Relaxed structures: amorphous Sb44Ge17S39

A learned potential made each cell by melting and quenching, and DFT then relaxed it at 0 K.

A cell of the glass, with its volume free (17 Ge, 39 S and 44 Sb atoms), relaxed in r2SCAN+rVV10:
100
Lattice="13.991 0 0 0 13.991 0 0 0 13.991" pbc="T T T"
S 11.131 1.156 0.293
S 3.08 5.43 0.428
Sb 13.346 0.103 0.568
S 6.12 8.077 0.57
Sb 13.595 10.355 0.567
Sb 3.05 0.931 0.672
Sb 0.845 4.173 0.682
Ge 9.791 10.287 0.85
Ge 3.66 12.345 0.801
Sb 2.604 7.894 0.997
Ge 9.369 13.801 1.03
S 8.167 3.17 1.214
Sb 5.76 4.121 1.263
Sb 6.164 12.806 1.647
Sb 9.974 4.831 1.858
S 10.412 12.09 2.064
Ge 6.17 6.614 2.286
S 11.596 7.288 2.426
Sb 2.33 10.756 2.457
S 13.612 1.317 2.688
Ge 13.362 8.702 2.659
S 1.036 7.239 2.821
Ge 9.868 8.661 2.795
Ge 1.801 0.791 3.06
Sb 8.616 1.465 3.155
Sb 5.752 1.139 3.434
Ge 11.565 2.989 3.375
S 4.252 7.058 3.398
S 13.236 4.552 3.763
Ge 7.986 7.285 3.827
Sb 4.631 9.479 3.917
S 2.613 2.648 4.073
S 13.182 12.352 4.088
S 8.787 5.342 4.615
Ge 12.829 10.193 4.622
S 10.581 9.778 4.671
Sb 1.599 12.527 4.65
Ge 0.78 3.514 5.016
Sb 7.975 10.941 5.074
S 8.793 13.608 5.244
S 7.083 8.454 5.498
S 5.634 11.887 5.553
Ge 6.587 13.969 5.742
S 3.109 9.392 5.826
Sb 11.43 1.942 5.907
S 5.461 4.228 5.899
Sb 11.636 6.379 6.046
S 13.875 1.77 6.125
S 1.696 5.075 6.287
Sb 0.294 7.486 6.438
Sb 7.745 4.006 6.547
S 13.214 9.87 6.787
Sb 4.133 7.448 7.321
S 8.488 11.143 7.485
Sb 10.445 12.691 7.541
Sb 9.897 8.075 7.629
Sb 11.904 4.183 7.798
S 3.764 0.246 7.926
Sb 4.366 11.08 7.994
Sb 4.237 3.347 8.137
S 0.186 12.921 8.081
Ge 6.034 0.332 8.19
S 5.706 9.058 8.359
Sb 7.962 6.172 8.549
S 9.356 0.54 8.746
Sb 0.69 4.258 8.813
S 6.49 2.429 8.862
S 4.857 5.473 9.241
Sb 0.105 7.08 9.317
Sb 13.882 10.933 9.412
Ge 2.615 8.062 9.533
S 2.451 10.331 9.721
S 10.958 11.455 9.816
Sb 6.491 12.214 9.813
Ge 0.487 0.327 9.967
Sb 11.36 1.414 9.992
Sb 10.216 5.24 9.969
Ge 3.027 0.42 10.143
Sb 10.728 8.169 10.409
S 3.514 2.538 10.668
S 13.508 3.756 11.056
Sb 7.881 8.739 11.12
S 0.16 12.45 11.432
S 3.831 7.86 11.45
Sb 3.74 5.407 11.579
Ge 4.667 13.118 11.574
Sb 9.579 3.002 11.715
Sb 11.452 12.982 11.705
Sb 0.229 5.802 12.289
Sb 8.5 13.239 12.449
Sb 6.397 4.621 12.484
Sb 0.985 1.883 12.842
S 3.746 11.39 12.764
S 11.94 6.322 13.015
Sb 7.946 6.903 13.332
S 0.83 8.627 13.314
Sb 6.049 0.679 13.377
S 11.402 9.748 13.393
Sb 7.592 10.682 13.351
Sb 11.57 3.951 13.608

A cell of the glass, with its volume free (17 Ge, 39 S and 44 Sb atoms), relaxed in r2SCAN+rVV10:
100
Lattice="14.1544 0 0 0 14.1544 0 0 0 14.1544" pbc="T T T"
Sb 3.646 2.354 0.01
Sb 9.159 0.325 0.294
Sb 1.714 8.823 0.376
S 9.589 11.149 0.358
Ge 5.968 10.28 0.501
Sb 11.694 3.669 0.611
Sb 5.892 12.967 0.632
S 7.405 6.095 0.69
Sb 11.516 9.775 1.333
Ge 2.302 11.222 1.391
Sb 11.57 0.992 1.683
Sb 4.909 7.23 1.743
S 0.418 12.45 1.779
S 3.378 3.918 1.904
S 13.808 4.032 1.851
S 10.152 7.798 1.883
S 2.536 7.701 2.4
S 13.384 7.668 2.383
S 6.119 9.309 2.537
Ge 10.134 4.088 2.771
Sb 7.587 4.99 2.948
S 3.068 0.523 2.973
S 6.318 1.96 3.055
Ge 4.755 13.137 3.127
Ge 13.2 5.597 3.302
S 9.962 1.889 3.355
Ge 4.155 2.447 3.376
Sb 3.561 10.824 3.81
Sb 8.546 12.889 3.883
Ge 0.209 12.671 3.998
S 14.054 0.709 4.387
S 11.296 5.13 4.38
Ge 0.536 8.162 4.365
S 12.497 11.496 4.399
S 8.015 6.884 4.466
S 0.595 5.845 4.829
Sb 6.316 0.222 4.895
Sb 4.451 5.741 5.038
S 1.842 11.872 5.264
S 3.659 3.386 5.366
Sb 8.313 10.582 5.649
Sb 10.623 13.918 5.625
S 8.24 3.256 5.758
S 12.417 8.287 5.766
S 2.897 7.385 6.102
Sb 8.57 5.639 6.536
Ge 0.267 1.008 6.581
Sb 12.895 10.555 6.696
Sb 5.943 11.731 6.88
S 13.42 2.865 7.045
S 2.368 0.875 7.339
Sb 9.735 1.984 7.291
Sb 5.84 5.839 7.541
Ge 13.384 7.286 7.603
Sb 10.225 11.784 7.564
S 13.21 13.499 7.567
Sb 5.098 9.231 7.862
Sb 5.761 3.09 8.145
Sb 1.501 4.197 8.134
Ge 1.774 7.061 8.139
Sb 2.196 9.853 8.287
Sb 11.644 5.404 8.421
S 8.942 8.31 8.359
Ge 7.867 12.791 8.514
Ge 2.138 13.09 8.642
S 8.122 0.889 8.87
S 12.771 8.97 9.132
Ge 7.097 8.488 9.741
Ge 12.86 14.02 9.726
S 4.106 13.418 9.799
Sb 3.607 3.287 10.025
Sb 7.771 4.122 10.048
Sb 10.782 7.731 9.995
Sb 13.613 4.246 10.175
S 0.793 0.437 10.428
Sb 3.892 6.089 10.465
Sb 11.191 1.837 10.597
S 1.973 10.318 10.707
Sb 12.046 11.744 10.947
Sb 4.186 11.304 11.141
Sb 7.391 12.455 11.187
S 8.264 10.087 11.321
Sb 0.188 6.72 11.398
Sb 6.635 6.362 11.472
Sb 9.978 13.594 11.819
Sb 6.84 2.25 12.027
S 12.498 1.579 12.675
S 10.173 6.105 12.694
Sb 0.381 0.159 12.86
S 1.747 3.302 12.908
S 13.549 12.079 12.894
Sb 2.382 5.692 12.963
S 12.169 9.05 13.236
Sb 4.38 8.603 13.323
S 8.885 2.561 13.436
S 5.486 3.784 13.379
Sb 3.326 12.761 13.543
Sb 12.461 6.632 13.632
Ge 8.159 9.686 13.611
Ge 9.059 7.432 14.15

A cell of the glass, with its volume free (17 Ge, 39 S and 44 Sb atoms), relaxed in r2SCAN+rVV10:
100
Lattice="14.0058 0 0 0 14.0058 0 0 0 14.0058" pbc="T T T"
Sb 3.38 2.62 0.13
Ge 2.4 9.537 0.05
Sb 6.732 11.397 0.129
S 8.032 4.604 0.157
S 13.022 2.057 0.386
Ge 13.522 6.217 0.786
Sb 8.599 13.558 0.799
Ge 11.851 0.073 1.045
Ge 13.084 10.428 1.028
S 1.263 4.716 1.09
S 10.895 10.772 1.147
Sb 11.579 3.94 1.338
Sb 0.393 12.774 1.294
Sb 4.638 12.99 1.371
Ge 3.813 6.035 1.712
S 2.225 1.34 1.839
S 4.838 3.892 1.828
S 5.967 7.22 1.762
S 9.707 2.418 2.115
Sb 10.61 8.447 2.182
Ge 0.403 2.839 2.352
Sb 6.641 0.737 2.548
Sb 13.689 8.276 2.714
Sb 2.607 9.177 2.69
Sb 8.078 9.594 2.779
S 10.189 5.843 2.979
S 12.055 0.032 3.401
Sb 7.723 4.951 3.529
Sb 1.503 11.63 3.665
Ge 4.245 2.724 3.964
Sb 5.434 11.046 4.164
Sb 10.368 1.542 4.344
Sb 6.954 7.567 4.454
Sb 9.42 11.53 4.494
S 2.242 3.89 4.611
Sb 3.538 5.968 4.651
Sb 12.839 10.926 4.698
S 12.139 3.235 4.853
Ge 10.857 5.048 4.977
Sb 7.109 13.264 4.982
S 5.476 4.489 5.119
Sb 3.593 13.051 5.081
S 8.865 4.311 5.664
S 0.575 0.653 5.876
S 9.017 8 5.961
S 12.001 6.561 6.096
Ge 13.14 13.016 6.387
S 2.287 9.432 6.617
Ge 8.459 10.209 6.592
Sb 5.709 9.788 6.773
Sb 13.837 4.854 7.019
S 11.185 13.857 7.127
Sb 3.742 2.017 7.207
Sb 13.831 9.612 7.258
S 7.125 2.514 7.525
Ge 3.257 7.207 7.472
Sb 3.498 11.605 7.608
S 6.569 6.405 7.822
Sb 0.784 2.013 7.995
Sb 9.024 6.58 8.045
S 10.041 10.426 8.141
S 0.112 11.891 8.166
S 1.198 6.491 8.291
Ge 12.113 1.426 8.55
S 10.579 3.085 8.642
Ge 6.307 4.333 8.583
S 4.098 3.974 8.724
S 4.534 0.224 8.785
S 8.205 13.508 8.888
Ge 6.621 1.078 9.17
Sb 11.955 5.038 9.258
Sb 9.197 8.865 9.941
Sb 1.093 0.166 10.32
S 6.07 10.068 10.302
S 4.054 6.937 10.358
Ge 0.546 8.883 10.428
Sb 11.686 11.953 10.416
S 2.507 10.253 10.474
Sb 1.501 4.098 10.553
S 7.327 4.46 10.567
S 11.391 8.195 10.674
Sb 12.35 0.643 11.135
Ge 4.255 9.032 11.081
Ge 8.18 13.066 11.116
S 13.159 4.351 11.34
Sb 6.382 2.395 11.58
Sb 5.676 12.201 11.575
S 2.064 1.976 11.695
S 9.648 11.525 11.804
Sb 13.443 10.626 12.273
Sb 8.868 1.235 12.455
Sb 3.195 5.773 12.464
Sb 0.993 7.566 12.839
Sb 10.169 4.684 12.919
S 8.436 8.204 12.979
Sb 1.935 11.992 12.991
Sb 10.806 7.51 13.35
S 4.507 9.05 13.311
Sb 6.7 6.536 13.473
S 4.824 0.666 13.558

A cell of the glass, with its volume free (17 Ge, 39 S and 44 Sb atoms), relaxed in r2SCAN+rVV10:
100
Lattice="14.2163 0 0 0 14.2163 0 0 0 14.2163" pbc="T T T"
S 1.179 4.281 0.095
Sb 6.82 6.637 0.435
Sb 9.712 0.73 0.566
Sb 1.662 12.949 0.794
Sb 12.827 7.35 0.923
S 10.313 3.031 1.212
Sb 4.96 10.427 1.206
Sb 5.691 13.169 1.288
S 12.163 11.196 1.402
Sb 8.832 8.213 1.535
S 4.4 3.681 1.661
Sb 2.384 5.06 2.096
S 0.297 8.46 2.383
Sb 13.017 0.525 2.498
Sb 5.029 7.175 2.628
S 2.275 0.191 2.668
Sb 8.256 3.181 2.674
S 10.635 14.112 2.666
S 3.017 10.986 2.789
Ge 13.088 10.017 3.061
Sb 6.793 9.378 3.226
S 12.403 4.581 3.289
Ge 3.884 12.993 3.271
S 7.533 12.864 3.845
Ge 13.411 2.709 4.113
Sb 8.906 5.64 4.136
S 11.372 9.089 4.21
Sb 1.894 3.155 4.287
Ge 6.212 5.531 4.445
S 0.115 11.268 4.409
Sb 9.617 11.445 4.357
Ge 13.299 13.272 4.75
S 2.62 6.991 4.915
Sb 9.477 1.939 5.078
Sb 5.194 3.037 5.067
Sb 13.353 5.982 5.131
S 4.251 13.539 5.404
S 0.959 -0.001 5.61
S 4.544 9.925 5.552
Ge 6.453 13.071 5.794
Ge 12.682 8.546 6.1
Sb 8.448 9.443 6.093
S 12.835 2.39 6.293
Sb 11.003 13.252 6.304
Sb 1.732 5.151 6.372
Ge 3.993 7.945 6.369
S 5.867 6.599 6.563
Sb 9.299 4.335 6.706
Sb 7.231 1.257 6.764
Ge 11.992 4.435 6.818
Sb 6.194 10.761 7.257
Sb 4.53 4.443 7.438
S 11.031 7.525 7.483
Sb 12.257 11.203 7.948
Sb 0.607 14.122 8.029
Sb 2.043 11.557 8.136
S 2.887 8.171 8.252
Ge 8.968 13.965 8.38
Sb 2.789 1.747 8.496
Sb 9.958 9.591 8.564
Ge 13.086 6.919 8.779
S 12.748 4.627 8.912
Sb 4.901 13.98 9.108
S 8.158 12.075 9.488
S 12.086 0.46 9.852
S 3.616 12.071 9.933
S 6.3 3.347 10.027
Sb 0.588 9.886 10.032
Sb 3.424 6.458 10.128
Sb 6.134 7.474 10.109
S 9.671 5.262 10.347
Ge 11.877 12.431 10.363
Sb 9.3 1.142 10.725
S 1.994 2.556 10.672
S 12.334 7.811 10.879
S 5.148 0.226 11.467
Ge 6.819 1.694 11.498
Ge 10.417 6.957 11.596
Sb 9.448 12.607 11.588
Sb 1.122 0.45 11.69
Sb 6.816 5.158 11.661
S 8.843 8.515 11.678
Sb 2.994 8.891 11.674
Ge 12.774 1.202 11.889
Sb 13.845 11.593 12.113
S 12.451 3.368 12.277
Sb 10.026 3.821 12.437
S 4.43 5.308 12.585
Ge 5.731 8.435 12.66
S 6.667 10.473 12.95
Sb 0.439 6.351 13.101
Sb 4.088 3.015 13.518
S 11.701 14.126 13.461
S 6.576 2.493 13.6
S 10.595 5.991 13.606
Sb 12.04 9.764 13.592
Ge 8.885 9.948 13.562
S 2.044 8.082 13.775
S 3.805 12.873 13.832
S 1.233 1.042 14.016

A cell of the glass, with its volume free (17 Ge, 39 S and 44 Sb atoms), relaxed in r2SCAN+rVV10:
100
Lattice="14.2225 0 0 0 14.2225 0 0 0 14.2225" pbc="T T T"
Sb 5.409 3.975 0.19
S 8.696 7.017 0.418
Sb 9.972 10.187 0.407
Sb 11.725 6.634 0.482
S 12.911 12.566 0.744
S 9.239 12.517 0.769
S 14.104 7.235 0.901
Sb 2.898 7.404 1.049
Sb 3.365 2.29 1.277
Sb 8.647 4.196 1.336
S 14.164 1.878 1.491
S 4.975 8.682 1.49
Ge 11.901 2.017 1.818
S 1.37 10.716 1.784
Sb 8.287 8.698 2.239
S 8.218 1.953 2.311
Ge 14.179 8.982 2.27
Sb 1.514 4.219 2.454
Sb 11.315 4.559 2.487
Sb 4.48 12.501 2.516
Sb 5.914 5.396 2.664
S 12.137 9.79 2.693
Ge 12.907 13.241 2.918
S 3.338 5.959 3.048
Sb 0.974 0.338 3.15
S 11.287 0.491 3.343
Sb 7.188 11.811 3.305
Sb 4.047 9.856 3.558
Sb 10.353 7.641 4.034
S 5.526 3.569 4.209
S 0.711 8.297 4.258
Ge 12.62 11.277 4.336
Ge 7.711 2.641 4.445
S 6.212 10.027 4.802
Sb 8.951 5.213 4.895
S 0.082 1.398 5.153
Sb 4.63 0.364 5.262
Sb 1.381 3.48 5.318
Sb 7.484 13.906 5.334
Sb 0.82 10.497 5.369
S 10.666 11.592 5.355
Sb 13.253 5.253 5.572
Sb 5.196 7.152 5.893
Sb 10.982 3.443 5.989
Sb 8.862 9.056 6.106
S 4.012 12.531 6.51
Sb 7.796 6.577 7.172
S 4.009 5.394 7.288
S 14.182 9.374 7.343
Sb 6.294 12.028 7.308
S 4.217 8.785 7.379
Sb 6.032 3.821 7.686
Ge 11.38 11.465 7.651
S 0.484 12.96 7.676
Sb 4.167 1.663 7.823
S 13.811 6.062 7.807
S 10.676 8.887 7.872
S 11.455 0.289 8.004
S 8.105 1.542 8.035
Sb 10.362 4.177 8.708
S 9.312 11.92 8.733
Ge 0.453 10.999 8.778
Ge 13.428 0.036 9.056
Sb 6.326 0.268 9.129
Ge 4.381 7.104 9.085
Ge 12.931 4.565 9.212
S 7.233 8.919 9.277
Ge 9.256 9.798 9.393
S 2.552 10.883 9.506
Sb 10.151 1.501 9.792
Sb 0.212 2.392 9.843
S 2.153 7.207 9.951
Ge 5.869 10.719 10.094
S 13.207 10.771 10.404
Sb 5.972 4.575 10.511
Ge 2.61 9.128 10.907
Sb 3.482 2.3 11.008
Sb 8.393 6.082 11.032
S 13.123 5.748 11.135
Ge 13.249 12.917 11.191
S 12.58 1.893 11.327
S 10.119 9.213 11.338
Sb 3.335 13.654 11.263
S 4.739 9.189 11.551
Sb 6.311 1.987 11.739
S 7.344 11.563 11.713
S 11.097 12.795 11.923
Sb 9.385 3.848 12.587
Ge 8.293 9.755 12.611
S 1.367 9.27 12.77
Sb 3.689 5.736 12.947
Sb 12.315 4.295 12.952
Sb 6.836 7.496 13.027
Sb 0.983 13.596 12.958
Sb 1.944 3.398 13.211
S 4.533 13.884 13.408
Ge 2.032 11.187 13.802
S 10.896 1.396 14.125
Sb 4.762 11.488 14.058
Ge 11.061 13.405 14.064

A cell of the glass, with its volume free (17 Ge, 39 S and 44 Sb atoms), relaxed in r2SCAN+rVV10:
100
Lattice="14.2207 0 0 0 14.2207 0 0 0 14.2207" pbc="T T T"
Sb 4.47 8.653 0.017
Sb 5.44 12.293 0.051
S 3.397 2.861 0.268
Sb 9.523 13.524 0.454
Sb 6.411 4.927 0.615
Sb 6.842 9.916 0.826
Sb 9.465 8.05 0.879
S 0.984 11.987 0.902
Ge 1.724 14.083 0.979
S 13.939 4.65 1.13
Sb 1.277 6.558 1.24
S 4.635 6.502 1.326
Ge 12.558 0.868 1.403
S 6.542 1.607 1.416
S 13.827 8.388 1.565
Sb 10.964 2.984 1.819
Ge 4.376 1.732 1.945
S 11.322 13.4 2.248
S 0.374 1.121 2.263
Sb 8.665 5.731 2.298
S 3.53 13.933 2.343
Sb 7.618 13.945 2.614
Sb 11.262 9.562 2.686
Sb 12.906 4.59 3.377
S 4.028 3.138 3.664
S 1.409 6.459 3.656
S 3.813 8.958 3.7
S 9.298 10.614 3.737
Sb 6.217 9.459 3.8
Sb 9.654 1.389 3.931
Sb 3.849 6.588 4.198
S 7.904 3.148 4.346
S 11.212 7.632 4.395
Sb 7.257 6.841 4.534
S 12.604 11.345 4.629
S 0.548 3.592 4.767
S 1.952 0.314 5.258
Ge 10.398 12.156 5.257
S 12.576 0.535 5.359
Ge 3.581 1.814 5.41
Ge 9.291 8.387 5.627
S 0.91 9.101 5.569
S 3.99 11.808 5.74
S 5.486 0.646 5.812
Ge 0.225 1.655 5.788
Ge 7.154 2.255 6.228
S 11.445 3.842 6.199
Ge 13.662 10.563 6.377
Sb 12.457 7.206 6.616
Sb 5.806 10.304 6.629
S 7.524 12.045 6.636
S 3.516 6.834 6.756
S 2.92 3.136 7.087
Ge 9.457 4.541 7.201
S 6.17 3.968 7.271
S 8.596 1.214 7.442
Sb 11.625 1.677 7.356
Ge 2.032 8.321 7.368
S 0.399 12.265 7.444
S 10.146 6.874 7.454
Sb 9.563 10.73 7.512
Ge 2.623 11.863 7.487
S 12.258 9.437 7.725
S 14.083 1.977 8.001
Ge 4.682 2.753 8.446
Sb 0.493 4.907 8.378
Sb 5.317 0.106 8.607
S 3.002 9.963 8.617
S 2.928 13.686 8.742
Sb 6.704 6.825 8.829
S 0.729 7.422 8.919
Sb 10.767 12.583 9.675
Sb 10.294 4.274 9.88
Sb 6.096 9.498 10.064
S 4.402 3.723 10.437
Sb 8 12.245 10.367
Sb 0.04 10.186 10.524
Sb 12.865 5.476 10.611
Sb 7.629 4.878 10.695
Sb 1.983 4.457 10.839
Sb 10.163 8.236 10.809
Sb 4.673 7.106 10.897
Ge 11.637 10.449 11.035
Sb 10.728 1.675 11.087
Sb 0.974 1.791 11.091
Sb 4.54 0.121 11.546
S 0.507 12.424 11.52
Sb 4.274 11.481 11.863
Sb 8.103 9.85 12.047
Sb 12.96 3.11 12.322
S 0.632 8.715 12.421
Sb 7.213 13.98 12.594
Sb 6.896 6.821 12.715
Sb 11.168 6.752 13.149
Ge 2.545 1.192 13.216
S 12.889 0.248 13.475
Sb 9.083 1.992 13.459
Ge 13.699 12.345 13.494
Ge 13.012 8.608 13.7
Sb 11.562 10.837 13.668
